Relaxed structures: Pm-3m ThRh3(110) on P-3m1 CaMg2Bi2(0001)

4 cells of ThRh3(110) on 5 of CaMg2Bi2(0001), with [001] along [1-100]; the film is strained by +2.2% and +0.1% in the plane and −0.8% along its normal. The learned potential PET-MAD placed the film on the substrate, for up to three pairs of terminations. DFT then relaxed up to 6 Å on each side of the interface, with the rest of the substrate held and the rest of the film rigid, and the same atoms of each slab alone.

The interface (30 Bi, 15 Ca, 30 Mg, 48 Rh and 16 Th atoms), relaxed in r2SCAN+rVV10:
139
Lattice="0 8.1997 0 -11.8353 -4.0998 0 0 0 46.08" pbc="T T F"
Mg -9.469 -2.73 6.979
Mg -7.102 1.37 6.979
Mg -2.368 1.37 6.979
Mg -4.735 5.47 6.979
Mg -0.001 5.47 6.979
Bi -7.1 -1.364 7.599
Bi -9.467 2.736 7.599
Bi -4.733 2.736 7.599
Bi 0.001 2.736 7.599
Bi -2.366 6.836 7.599
Ca -11.83 -4.098 9.567
Ca -9.463 0.002 9.567
Ca -4.729 0.002 9.567
Ca -7.096 4.101 9.567
Ca -2.362 4.101 9.567
Bi -9.468 -2.733 11.427
Bi -7.101 1.367 11.427
Bi -2.367 1.367 11.427
Bi -4.734 5.467 11.427
Bi 0 5.466 11.427
Mg -7.101 -1.367 12.42
Mg -9.468 2.733 12.42
Mg -4.734 2.733 12.42
Mg 0 2.733 12.42
Mg -2.367 6.833 12.42
Mg -9.468 -2.733 14.389
Mg -7.101 1.367 14.389
Mg -2.367 1.367 14.389
Mg -4.734 5.467 14.389
Mg 0 5.466 14.389
Bi -7.101 -1.367 15.382
Bi -9.468 2.733 15.382
Bi -4.734 2.733 15.382
Bi 0 2.733 15.382
Bi -2.367 6.833 15.382
Ca -9.468 0 17.23
Ca -4.734 0 17.23
Ca 0 0 17.23
Ca -7.101 4.1 17.23
Ca -2.367 4.1 17.23
Bi -9.468 -2.733 19.078
Bi -7.101 1.367 19.078
Bi -2.367 1.367 19.078
Bi -4.734 5.467 19.078
Bi 0 5.466 19.078
Mg -7.101 -1.367 20.071
Mg -9.468 2.733 20.071
Mg -4.734 2.733 20.071
Mg 0 2.733 20.071
Mg -2.367 6.833 20.071
Mg -9.468 -2.733 22.04
Mg -7.101 1.367 22.04
Mg -2.367 1.367 22.04
Mg -4.734 5.467 22.04
Mg 0 5.466 22.04
Bi -2.366 6.827 23.006
Bi -11.824 -1.365 23.051
Bi -7.086 -1.361 23.061
Bi -9.487 2.737 23.06
Bi -4.748 2.734 23.05
Ca -4.618 0.043 24.848
Ca -9.427 -0.031 24.894
Ca -0.116 0.049 24.852
Ca -7.159 4.068 24.893
Ca -2.372 4.069 24.876
Bi -11.829 1.38 26.469
Bi -4.766 5.472 26.462
Bi -2.384 1.54 26.935
Bi -8.788 -2.494 27.187
Bi -7.839 1.632 27.208
Mg -2.392 6.823 27.567
Mg -11.45 -0.934 28.081
Mg -5.619 -0.634 28.135
Mg -5.168 3.164 28.082
Mg -11.023 3.481 28.144
Rh -9.802 1.286 29.115
Rh -6.838 5.383 29.115
Rh -3.866 1.145 29.199
Rh -0.923 1.165 29.213
Rh -4.076 5.488 29.283
Rh -0.721 5.491 29.286
Rh -10.059 -2.759 29.444
Rh -6.553 1.341 29.453
Th -2.401 3.391 30.461
Th -8.327 -0.73 30.567
Th -8.311 3.37 30.572
Rh -5.395 -0.774 30.718
Th -2.403 -0.752 30.736
Rh -11.295 -0.706 30.672
Rh -11.246 3.335 30.721
Rh -5.348 3.406 30.67
Rh -9.78 1.318 32.036
Rh -3.874 1.349 32.023
Rh -0.938 1.344 32.033
Rh -6.86 5.421 32.042
Rh -9.731 -2.783 32.111
Rh -6.909 1.308 32.11
Rh -3.848 5.387 32.061
Rh -0.952 5.389 32.056
Th -11.29 -0.733 33.496
Rh -8.324 -0.732 33.49
Th -5.352 -0.737 33.509
Rh -2.4 -0.728 33.544
Th -11.283 3.363 33.507
Rh -8.318 3.366 33.496
Th -5.35 3.365 33.494
Rh -2.404 3.361 33.459
Rh -9.797 -2.785 34.913
Rh -9.797 1.315 34.913
Rh -6.841 1.314 34.913
Rh -3.879 1.315 34.913
Rh -0.923 1.314 34.913
Rh -6.841 5.414 34.913
Rh -3.879 5.414 34.913
Rh -0.923 5.414 34.913
Rh -11.276 -0.739 36.36
Th -8.317 -0.737 36.355
Rh -5.358 -0.739 36.36
Th -2.4 -0.737 36.355
Rh -11.276 3.36 36.36
Th -8.317 3.363 36.355
Rh -5.358 3.36 36.36
Th -2.4 3.363 36.355
Rh -9.834 -2.788 37.852
Rh -9.834 1.312 37.852
Rh -6.798 1.314 37.853
Rh -3.917 1.312 37.852
Rh -0.88 1.314 37.853
Rh -6.798 5.413 37.853
Rh -3.917 5.412 37.852
Rh -0.88 5.413 37.853
Th -11.277 -0.733 39.121
Rh -8.318 -0.739 39.064
Th -5.36 -0.733 39.121
Rh -2.401 -0.739 39.064
Th -11.277 3.366 39.121
Rh -8.318 3.36 39.064
Th -5.36 3.367 39.121
Rh -2.401 3.36 39.064

The strained slab of Pm-3m ThRh3(110) alone (48 Rh and 16 Th atoms), relaxed in r2SCAN+rVV10:
64
Lattice="0 8.1997 0 -11.8353 -4.0998 0 0 0 23.04" pbc="T T F"
Rh -9.928 -2.786 6.69
Rh -9.928 1.314 6.69
Rh -6.727 1.34 6.69
Rh -4.011 1.314 6.69
Rh -0.809 1.34 6.69
Rh -6.727 5.44 6.69
Rh -4.011 5.414 6.69
Rh -0.809 5.44 6.69
Th -8.328 -0.722 7.686
Th -2.411 -0.722 7.686
Th -8.328 3.378 7.686
Th -2.411 3.378 7.686
Rh -11.287 -0.723 7.849
Rh -5.369 -0.723 7.849
Rh -11.287 3.377 7.849
Rh -5.369 3.377 7.849
Rh -9.737 -2.774 9.311
Rh -9.737 1.326 9.311
Rh -6.919 1.332 9.311
Rh -3.819 1.326 9.311
Rh -1.002 1.332 9.311
Rh -6.919 5.432 9.311
Rh -3.819 5.426 9.311
Rh -1.002 5.432 9.311
Th -11.287 -0.721 10.69
Rh -8.328 -0.721 10.688
Th -5.369 -0.721 10.69
Rh -2.41 -0.721 10.688
Th -11.287 3.379 10.69
Rh -8.328 3.379 10.688
Th -5.369 3.379 10.69
Rh -2.41 3.379 10.688
Rh -9.806 -2.77 12.116
Rh -9.806 1.329 12.116
Rh -6.85 1.329 12.115
Rh -3.889 1.329 12.116
Rh -0.932 1.329 12.115
Rh -6.85 5.429 12.115
Rh -3.889 5.429 12.116
Rh -0.932 5.429 12.115
Rh -11.285 -0.725 13.562
Th -8.327 -0.722 13.558
Rh -5.367 -0.725 13.562
Th -2.409 -0.722 13.558
Rh -11.285 3.375 13.562
Th -8.327 3.378 13.558
Rh -5.367 3.375 13.562
Th -2.409 3.378 13.558
Rh -9.844 -2.773 15.055
Rh -9.844 1.327 15.055
Rh -6.807 1.329 15.056
Rh -3.926 1.327 15.055
Rh -0.89 1.329 15.056
Rh -6.807 5.428 15.056
Rh -3.926 5.426 15.055
Rh -0.89 5.428 15.056
Th -11.287 -0.719 16.323
Rh -8.328 -0.725 16.267
Th -5.369 -0.718 16.323
Rh -2.41 -0.725 16.267
Th -11.287 3.381 16.323
Rh -8.328 3.375 16.267
Th -5.369 3.381 16.323
Rh -2.41 3.375 16.267

The interface (30 Bi, 15 Ca, 30 Mg, 48 Rh and 16 Th atoms), relaxed in r2SCAN+rVV10:
139
Lattice="0 8.1997 0 -11.8353 -4.0998 0 0 0 46.08" pbc="T T F"
Mg -9.469 -2.73 6.871
Mg -7.102 1.37 6.871
Mg -2.368 1.37 6.871
Mg -4.735 5.47 6.871
Mg -0.001 5.47 6.871
Bi -7.1 -1.364 7.49
Bi -9.467 2.736 7.49
Bi -4.733 2.736 7.49
Bi 0.001 2.736 7.49
Bi -2.366 6.836 7.49
Ca -11.83 -4.098 9.459
Ca -9.463 0.002 9.459
Ca -4.729 0.002 9.459
Ca -7.096 4.101 9.459
Ca -2.362 4.101 9.459
Bi -9.468 -2.733 11.319
Bi -7.101 1.367 11.319
Bi -2.367 1.367 11.319
Bi -4.734 5.467 11.319
Bi 0 5.466 11.319
Mg -7.101 -1.367 12.312
Mg -9.468 2.733 12.312
Mg -4.734 2.733 12.312
Mg 0 2.733 12.312
Mg -2.367 6.833 12.312
Mg -9.468 -2.733 14.281
Mg -7.101 1.367 14.281
Mg -2.367 1.367 14.281
Mg -4.734 5.467 14.281
Mg 0 5.466 14.281
Bi -7.101 -1.367 15.274
Bi -9.468 2.733 15.274
Bi -4.734 2.733 15.274
Bi 0 2.733 15.274
Bi -2.367 6.833 15.274
Ca -9.468 0 17.122
Ca -4.734 0 17.122
Ca 0 0 17.122
Ca -7.101 4.1 17.122
Ca -2.367 4.1 17.122
Bi -9.468 -2.733 18.969
Bi -7.101 1.367 18.969
Bi -2.367 1.367 18.969
Bi -4.734 5.467 18.969
Bi 0 5.466 18.969
Mg -7.101 -1.367 19.962
Mg -9.468 2.733 19.962
Mg -4.734 2.733 19.962
Mg 0 2.733 19.962
Mg -2.367 6.833 19.962
Mg -9.468 -2.733 21.932
Mg -7.101 1.367 21.932
Mg -2.367 1.367 21.932
Mg -4.734 5.467 21.932
Mg 0 5.466 21.932
Bi -7.047 -1.366 22.906
Bi -4.726 2.72 22.909
Bi -0.021 2.742 22.898
Bi -2.377 6.83 22.897
Bi -9.459 2.698 23.043
Ca -9.415 -0.266 24.669
Ca -0.115 0.037 24.696
Ca -2.435 4.116 24.716
Ca -6.941 4.145 24.782
Ca -4.586 0.093 24.863
Mg -9.569 2.306 26.436
Bi -9.424 -2.842 26.465
Bi -4.646 5.602 26.511
Bi -6.808 1.433 26.669
Bi -1.852 1.724 26.79
Bi -0.389 5.415 26.759
Mg -2.484 -0.859 27.544
Rh -10.417 -0.526 27.545
Rh -11.467 3.886 27.586
Mg -7.895 -0.75 28.247
Rh -5.337 -0.584 28.283
Rh -8.482 3.626 28.343
Mg -5.989 3.721 28.25
Mg -0.992 3.508 28.988
Rh -1.021 6.209 29.411
Rh -1.15 0.852 29.483
Rh -6.922 1.472 29.538
Th -9.942 1.5 29.63
Th -4.002 1.39 29.661
Th -10.044 -2.668 29.757
Rh -6.933 5.582 29.828
Th -3.912 5.569 29.841
Rh -5.414 3.489 31.004
Rh -11.312 -0.554 31.145
Rh -8.454 -0.567 31.061
Rh -5.465 -0.587 31.093
Rh -2.566 3.426 31.093
Rh -8.479 3.52 31.076
Rh -2.568 -0.595 31.224
Rh -11.403 3.505 31.219
Rh -9.907 1.468 32.534
Th -6.969 1.463 32.507
Th -1.052 1.475 32.547
Th -1.039 5.516 32.537
Rh -9.905 -2.634 32.585
Rh -4.02 1.456 32.551
Th -6.964 5.546 32.553
Rh -3.997 5.52 32.602
Rh -11.431 -0.601 33.995
Rh -8.476 -0.597 33.996
Rh -5.513 -0.601 33.995
Rh -2.559 -0.597 33.996
Rh -11.431 3.499 33.995
Rh -8.476 3.503 33.996
Rh -5.513 3.499 33.995
Rh -2.559 3.503 33.996
Th -9.965 -2.65 35.385
Rh -6.992 1.446 35.438
Rh -1.074 1.446 35.438
Th -9.965 1.45 35.385
Th -4.047 1.45 35.385
Rh -6.992 5.546 35.438
Th -4.047 5.55 35.385
Rh -1.074 5.546 35.438
Rh -8.377 -0.599 36.761
Rh -2.46 -0.599 36.761
Rh -8.377 3.501 36.761
Rh -2.46 3.501 36.761
Rh -11.45 -0.601 36.926
Rh -5.532 -0.601 36.926
Rh -11.45 3.499 36.926
Rh -5.532 3.499 36.926
Rh -9.884 -2.656 38.164
Rh -9.884 1.443 38.164
Rh -3.966 1.443 38.164
Rh -3.966 5.543 38.164
Th -6.882 1.449 38.387
Th -0.965 1.449 38.387
Th -6.882 5.549 38.387
Th -0.965 5.549 38.387
Rh -8.812 -0.609 39.297
Rh -2.894 -0.61 39.297
Rh -8.812 3.49 39.297
Rh -2.894 3.49 39.297

The strained slab of Pm-3m ThRh3(110) alone (48 Rh and 16 Th atoms), relaxed in r2SCAN+rVV10:
64
Lattice="0 8.1997 0 -11.8353 -4.0998 0 0 0 24" pbc="T T F"
Rh -11.217 3.405 6.61
Rh -8.321 3.368 6.579
Rh -5.706 -0.703 6.793
Th -9.758 -2.804 7.609
Th -9.769 1.451 7.641
Rh -1.084 1.026 7.739
Th -3.849 1.424 7.75
Rh -6.725 5.193 7.715
Th -3.923 5.622 7.733
Rh -6.633 1.633 7.81
Rh -1.095 5.765 7.849
Rh -0.244 3.373 8.145
Rh -7.737 -0.683 8.415
Rh -8.322 3.464 9.249
Rh -2.614 3.562 9.169
Rh -2.503 -0.603 9.285
Rh -5.231 -0.531 9.338
Rh -11.281 3.472 9.262
Rh -5.333 3.491 9.261
Rh -10.04 -0.629 9.582
Rh -3.871 1.489 10.633
Th -0.91 1.498 10.611
Th -0.917 5.49 10.632
Th -6.88 5.568 10.626
Rh -3.91 5.559 10.637
Rh -9.809 -2.858 10.698
Th -6.892 1.422 10.668
Rh -9.818 1.608 10.705
Rh -11.314 -0.607 12.101
Rh -8.359 -0.603 12.101
Rh -5.396 -0.607 12.101
Rh -2.442 -0.603 12.101
Rh -11.314 3.493 12.101
Rh -8.359 3.497 12.101
Rh -5.396 3.493 12.101
Rh -2.442 3.497 12.101
Th -9.848 -2.656 13.49
Th -9.848 1.444 13.49
Rh -6.875 1.44 13.543
Th -3.93 1.444 13.49
Rh -0.957 1.44 13.543
Rh -6.875 5.54 13.543
Th -3.93 5.544 13.49
Rh -0.957 5.54 13.543
Rh -8.26 -0.605 14.867
Rh -2.343 -0.605 14.867
Rh -8.26 3.495 14.867
Rh -2.343 3.495 14.867
Rh -11.333 -0.607 15.031
Rh -5.415 -0.607 15.031
Rh -11.333 3.493 15.031
Rh -5.415 3.493 15.031
Rh -9.767 -2.662 16.27
Rh -9.767 1.437 16.27
Rh -3.849 1.437 16.27
Rh -3.849 5.537 16.27
Th -6.765 1.443 16.492
Th -0.848 1.443 16.492
Th -6.765 5.543 16.492
Th -0.848 5.543 16.492
Rh -8.694 -0.615 17.402
Rh -2.777 -0.615 17.402
Rh -8.694 3.485 17.402
Rh -2.777 3.485 17.402

The interface (30 Bi, 15 Ca, 30 Mg, 48 Rh and 16 Th atoms), relaxed in r2SCAN+rVV10:
139
Lattice="0 8.1997 0 -11.8353 -4.0998 0 0 0 46.08" pbc="T T F"
Mg -9.469 -2.73 6.828
Mg -7.102 1.37 6.828
Mg -2.368 1.37 6.828
Mg -4.735 5.47 6.828
Mg -0.001 5.47 6.828
Bi -7.1 -1.364 7.447
Bi -9.467 2.736 7.447
Bi -4.733 2.736 7.447
Bi 0.001 2.736 7.447
Bi -2.366 6.836 7.447
Ca -11.83 -4.098 9.416
Ca -9.463 0.002 9.416
Ca -4.729 0.002 9.416
Ca -7.096 4.101 9.416
Ca -2.362 4.101 9.416
Bi -9.468 -2.733 11.275
Bi -7.101 1.367 11.275
Bi -2.367 1.367 11.275
Bi -4.734 5.467 11.275
Bi 0 5.466 11.275
Mg -7.101 -1.367 12.268
Mg -9.468 2.733 12.268
Mg -4.734 2.733 12.268
Mg 0 2.733 12.268
Mg -2.367 6.833 12.268
Mg -9.468 -2.733 14.238
Mg -7.101 1.367 14.238
Mg -2.367 1.367 14.238
Mg -4.734 5.467 14.238
Mg 0 5.466 14.238
Bi -7.101 -1.367 15.231
Bi -9.468 2.733 15.231
Bi -4.734 2.733 15.231
Bi 0 2.733 15.231
Bi -2.367 6.833 15.231
Ca -9.468 0 17.078
Ca -4.734 0 17.078
Ca 0 0 17.078
Ca -7.101 4.1 17.078
Ca -2.367 4.1 17.078
Bi -9.468 -2.733 18.926
Bi -7.101 1.367 18.926
Bi -2.367 1.367 18.926
Bi -4.734 5.467 18.926
Bi 0 5.466 18.926
Mg -7.101 -1.367 19.919
Mg -9.468 2.733 19.919
Mg -4.734 2.733 19.919
Mg 0 2.733 19.919
Mg -2.367 6.833 19.919
Mg -9.468 -2.733 21.888
Mg -7.101 1.367 21.888
Mg -2.367 1.367 21.888
Mg -4.734 5.467 21.888
Mg 0 5.466 21.888
Bi -7.09 -1.408 22.884
Bi -4.734 2.738 22.89
Bi -0.011 2.734 22.898
Bi -9.458 2.754 22.883
Bi -2.353 6.817 22.888
Ca -9.425 0.012 24.532
Ca -4.718 -0.038 24.685
Ca -11.821 4.09 24.732
Ca -7.076 4.033 24.834
Ca -2.391 4.117 24.782
Bi -7.015 1.188 26.534
Bi -2.388 1.239 26.493
Bi -9.432 -2.824 26.661
Bi -11.658 1.509 26.668
Bi -4.683 5.552 26.662
Mg -0.054 2.809 27.11
Mg -4.681 2.764 27.43
Mg -9.278 -0.184 27.748
Mg -4.749 -0.521 28.619
Mg -10.631 3.573 28.685
Rh -4.676 4.717 29.263
Rh -10.658 -1.976 29.386
Rh -10.841 0.966 29.389
Th -1.858 5.606 29.539
Th -7.526 -2.539 29.588
Th -1.726 1.513 29.711
Th -7.597 1.714 29.734
Rh -4.657 1.819 29.854
Rh -3.192 -0.456 30.924
Rh -9.102 3.713 30.947
Rh -0.29 7.648 30.912
Rh -9.023 -0.433 30.954
Rh -6.197 -0.401 30.951
Rh -3.123 3.635 31.13
Rh -0.338 3.6 31.126
Rh -6.233 3.676 31.131
Th -10.582 -2.522 32.398
Rh -7.629 -2.474 32.425
Th -10.603 1.586 32.392
Th -4.676 5.729 32.383
Rh -1.73 5.717 32.414
Rh -1.685 1.529 32.501
Rh -7.669 1.602 32.506
Th -4.677 1.551 32.554
Rh -9.116 -0.467 33.863
Rh -6.176 -0.485 33.891
Rh -3.174 -0.484 33.888
Rh -9.127 3.639 33.878
Rh -0.223 3.628 33.893
Rh -6.173 3.669 33.903
Rh -3.192 3.669 33.899
Rh -0.233 7.716 33.868
Rh -10.6 -2.515 35.319
Th -7.639 -2.513 35.325
Rh -10.6 1.585 35.319
Th -7.639 1.587 35.325
Rh -4.682 1.585 35.319
Th -1.721 1.587 35.325
Rh -4.682 5.685 35.319
Th -1.721 5.687 35.325
Rh -9.193 -0.46 36.686
Rh -6.089 -0.46 36.689
Rh -3.275 -0.46 36.686
Rh -9.193 3.64 36.686
Rh -6.089 3.64 36.689
Rh -3.275 3.64 36.686
Rh -0.171 3.64 36.689
Rh -0.171 7.74 36.689
Rh -7.644 -2.519 38.128
Rh -7.644 1.581 38.128
Rh -1.726 1.581 38.128
Rh -1.726 5.681 38.128
Th -10.601 -2.515 38.41
Th -10.601 1.584 38.41
Th -4.684 1.584 38.41
Th -4.684 5.684 38.41
Rh -8.981 -0.471 39.307
Rh -6.3 -0.47 39.31
Rh -3.063 -0.472 39.307
Rh -8.981 3.628 39.307
Rh -6.3 3.63 39.31
Rh -3.063 3.628 39.307
Rh -0.382 3.63 39.31
Rh -0.382 7.73 39.31

The strained slab of Pm-3m ThRh3(110) alone (48 Rh and 16 Th atoms), relaxed in r2SCAN+rVV10:
64
Lattice="0 8.1997 0 -11.8353 -4.0998 0 0 0 23.04" pbc="T T F"
Th -7.613 -2.562 6.697
Th -7.613 1.538 6.697
Th -1.695 1.538 6.697
Th -1.695 5.638 6.697
Rh -10.573 -2.563 6.757
Rh -10.573 1.537 6.757
Rh -4.655 1.537 6.757
Rh -4.655 5.637 6.757
Rh -9.063 -0.511 7.968
Rh -6.164 -0.515 7.969
Rh -3.146 -0.511 7.968
Rh -9.063 3.589 7.968
Rh -6.164 3.585 7.969
Rh -3.146 3.589 7.968
Rh -0.247 3.585 7.969
Rh -0.247 7.684 7.969
Rh -7.613 -2.563 9.444
Rh -7.613 1.537 9.444
Rh -1.695 1.537 9.444
Rh -1.695 5.637 9.444
Th -10.572 -2.563 9.476
Th -10.572 1.537 9.476
Th -4.654 1.537 9.476
Th -4.654 5.637 9.476
Rh -9.062 -0.51 10.897
Rh -6.162 -0.516 10.897
Rh -3.145 -0.51 10.897
Rh -9.062 3.59 10.897
Rh -6.162 3.584 10.897
Rh -3.145 3.59 10.897
Rh -0.245 3.584 10.897
Rh -0.245 7.684 10.897
Rh -10.573 -2.564 12.329
Th -7.612 -2.562 12.335
Rh -10.573 1.535 12.329
Th -7.612 1.538 12.335
Rh -4.655 1.535 12.329
Th -1.694 1.538 12.335
Rh -4.655 5.635 12.329
Th -1.694 5.638 12.335
Rh -9.166 -0.509 13.696
Rh -6.062 -0.509 13.699
Rh -3.248 -0.509 13.696
Rh -9.166 3.591 13.696
Rh -6.062 3.591 13.699
Rh -3.248 3.591 13.696
Rh -0.144 3.591 13.699
Rh -0.144 7.691 13.699
Rh -7.617 -2.568 15.139
Rh -7.617 1.531 15.139
Rh -1.699 1.531 15.139
Rh -1.699 5.631 15.139
Th -10.574 -2.565 15.421
Th -10.574 1.535 15.421
Th -4.657 1.535 15.421
Th -4.657 5.635 15.421
Rh -8.954 -0.521 16.318
Rh -6.273 -0.519 16.32
Rh -3.036 -0.521 16.318
Rh -8.954 3.579 16.318
Rh -6.273 3.581 16.32
Rh -3.036 3.579 16.318
Rh -0.355 3.581 16.32
Rh -0.355 7.681 16.32
